Relaxed surfaces of AuWSbO6 (P42/mnm)

Miller indices refer to the conventional cell with roughly a = 4.6 Å, c = 22.7 Å. A slab's termination, or an adsorbate's site, needn't be the most stable one. Unless it was free, the lattice is the bulk crystal's, which may come from another functional.

A (001) slab (8 Au, 48 O, 8 Sb and 8 W atoms), relaxed in r2SCAN+U:
72
Lattice="4.6048 4.6048 0 -4.6048 4.6048 0 0 0 37.4662" pbc="T T F"
Au -2.263 2.351 7.452
Au 2.342 2.352 7.452
O 0.966 0.974 8.008
O -0.887 3.729 8.008
O 3.718 3.73 8.008
O 0.966 5.578 8.007
W 0.04 0.049 9.181
W 0.039 4.653 9.181
O -1.257 1.349 9.671
O -3.268 3.354 9.671
O 1.336 3.354 9.672
O -1.257 5.954 9.671
O 0.943 0.95 11.037
Sb -2.263 2.351 10.998
Sb 2.343 2.351 10.999
O -0.863 3.753 11.037
O 3.742 3.754 11.037
O 0.943 5.554 11.036
Sb 0.04 0.049 12.606
O -1.36 1.45 12.552
O -3.166 3.252 12.553
O 1.439 3.252 12.553
Sb 0.04 4.654 12.606
O -1.359 6.055 12.553
O 1.04 1.047 13.932
O -0.961 3.655 13.931
O 3.645 3.656 13.932
O 1.04 5.651 13.932
W -2.263 2.351 14.359
W 2.343 2.352 14.359
O -1.303 1.393 15.493
O -3.223 3.308 15.493
O 1.382 3.309 15.493
O -1.303 5.999 15.493
Au -1.167 1.171 17.484
Au 1.159 3.435 17.484
Au -1.171 5.775 17.483
Au 1.158 8.036 17.484
O 1.294 3.212 19.475
O -1.391 5.902 19.474
O 3.215 5.902 19.475
O 1.295 7.816 19.474
W 2.254 2.254 20.609
W 2.254 6.859 20.609
O -1.048 3.559 21.035
O 3.557 3.559 21.036
O -3.653 5.555 21.036
O 0.952 5.555 21.036
O 1.352 3.156 22.415
Sb -0.048 4.556 22.361
Sb 4.557 4.557 22.361
O -1.447 5.958 22.414
O 3.158 5.958 22.415
O 1.351 7.761 22.415
O -0.951 3.656 23.931
O 3.655 3.656 23.931
O -3.75 5.458 23.931
O 0.855 5.457 23.931
Sb -2.349 6.859 23.969
Sb 2.255 6.859 23.969
O 1.25 3.258 25.296
O -1.344 5.856 25.296
O 3.26 5.856 25.296
O 1.25 7.863 25.296
W -0.046 4.557 25.787
W 4.558 4.558 25.787
O -0.972 3.633 26.961
O 3.633 3.634 26.961
O -3.725 5.483 26.959
O 0.88 5.482 26.96
Au -2.348 6.86 27.516
Au 2.256 6.86 27.516

A (001) slab with H2O added as an adsorbate (8 Au, 2 H, 49 O, 8 Sb and 8 W atoms), relaxed in r2SCAN+U with the first 24 atoms held:
75
Lattice="4.6048 4.6048 0 -4.6048 4.6048 0 0 0 37.4662" pbc="T T F"
Au -2.263 2.351 7.452
Au 2.342 2.352 7.452
O 0.966 0.974 8.008
O -0.887 3.729 8.008
O 3.718 3.73 8.008
O 0.966 5.578 8.007
W 0.04 0.049 9.181
W 0.039 4.653 9.181
O -1.257 1.349 9.671
O -3.268 3.354 9.671
O 1.336 3.354 9.672
O -1.257 5.954 9.671
O 0.943 0.95 11.037
Sb -2.263 2.351 10.998
Sb 2.343 2.351 10.999
O -0.863 3.753 11.037
O 3.742 3.754 11.037
O 0.943 5.554 11.036
Sb 0.04 0.049 12.606
O -1.36 1.45 12.552
O -3.166 3.252 12.553
O 1.439 3.252 12.553
Sb 0.04 4.654 12.606
O -1.359 6.055 12.553
O 1.041 1.048 13.932
O -0.959 3.656 13.932
O 3.646 3.656 13.932
O 1.04 5.652 13.931
W -2.263 2.351 14.357
W 2.343 2.352 14.36
O -1.302 1.392 15.49
O -3.222 3.311 15.489
O 1.385 3.31 15.496
O -1.303 5.999 15.495
Au -1.006 1.327 17.473
Au -3.284 3.604 17.473
Au 1.326 3.603 17.483
Au -1.007 5.938 17.481
O -1.067 1.621 19.457
O -2.989 3.538 19.457
O 1.621 3.541 19.469
O -1.065 6.231 19.468
W -2.028 2.58 20.59
W 2.581 2.583 20.603
O -0.728 3.884 21.027
O 3.883 3.889 21.015
O -3.327 5.88 21.007
O 1.275 5.879 21.023
Sb -4.323 4.885 22.327
O -1.123 1.676 22.388
O -2.934 3.474 22.39
O 1.675 3.482 22.418
Sb 0.273 4.885 22.355
O -1.122 6.293 22.419
Sb -2.025 2.573 23.935
O -0.633 3.991 23.926
O 3.973 3.983 23.902
O -3.419 5.78 23.882
O 1.172 5.776 23.93
Sb 2.569 2.58 23.994
O -1.026 1.582 25.257
O -3.03 3.558 25.257
O 1.556 3.572 25.331
O -1.032 6.191 25.337
W -4.351 4.849 25.708
W 0.258 4.883 25.79
O 3.919 3.928 26.825
O -3.405 5.776 26.866
O -0.684 3.959 26.956
O 1.189 5.773 27.009
Au -2.051 2.567 27.451
Au 1.915 2.471 28.133
H 3.45 4.208 28.456
O 2.833 3.99 29.204
H 2.222 4.741 29.24

A (001) slab with NH3 added as an adsorbate (8 Au, 3 H, 1 N, 48 O, 8 Sb and 8 W atoms), relaxed in r2SCAN+U with the first 24 atoms held:
76
Lattice="4.6048 4.6048 0 -4.6048 4.6048 0 0 0 37.4662" pbc="T T F"
Au -2.263 2.351 7.452
Au 2.342 2.352 7.452
O 0.966 0.974 8.008
O -0.887 3.729 8.008
O 3.718 3.73 8.008
O 0.966 5.578 8.007
W 0.04 0.049 9.181
W 0.039 4.653 9.181
O -1.257 1.349 9.671
O -3.268 3.354 9.671
O 1.336 3.354 9.672
O -1.257 5.954 9.671
O 0.943 0.95 11.037
Sb -2.263 2.351 10.998
Sb 2.343 2.351 10.999
O -0.863 3.753 11.037
O 3.742 3.754 11.037
O 0.943 5.554 11.036
Sb 0.04 0.049 12.606
O -1.36 1.45 12.552
O -3.166 3.252 12.553
O 1.439 3.252 12.553
Sb 0.04 4.654 12.606
O -1.359 6.055 12.553
O 1.04 1.048 13.931
O -0.96 3.655 13.932
O 3.646 3.656 13.932
O 1.04 5.653 13.932
W -2.262 2.351 14.36
W 2.343 2.351 14.357
O -1.303 1.394 15.495
O -3.219 3.309 15.497
O 1.383 3.311 15.49
O -1.302 5.997 15.489
Au -1.017 1.319 17.482
Au -3.285 3.591 17.485
Au 1.315 3.592 17.476
Au -1.015 5.919 17.474
O -1.082 1.601 19.47
O -2.999 3.517 19.472
O 1.601 3.515 19.46
O -1.084 6.201 19.46
W -2.04 2.559 20.606
W -2.044 7.16 20.593
O -0.735 3.862 21.017
O -3.348 5.856 21.026
O 1.261 5.858 21.011
O -0.743 8.462 21.03
Sb 0.267 4.86 22.33
O -1.14 1.662 22.423
O 1.657 3.45 22.393
O -2.943 3.461 22.421
Sb -4.348 4.86 22.357
O -1.142 6.252 22.391
O -0.646 3.956 23.903
O 3.961 3.962 23.928
O -3.452 5.751 23.937
O 1.166 5.76 23.883
Sb -2.039 7.151 23.938
Sb -2.052 2.557 23.997
O -1.059 1.546 25.337
O -3.071 3.542 25.339
O 1.571 3.541 25.256
O -1.045 6.163 25.264
W 0.237 4.821 25.715
W 0.237 0.25 25.79
O -0.714 3.859 26.768
O 1.168 5.737 26.905
O 3.905 3.934 26.967
O -3.442 5.752 27.013
Au 2.53 2.547 27.436
Au 1.866 7.07 28.175
H -1.019 4.112 28.898
H -2.475 4.831 29.045
N -1.958 3.983 29.274
H -1.921 3.871 30.28
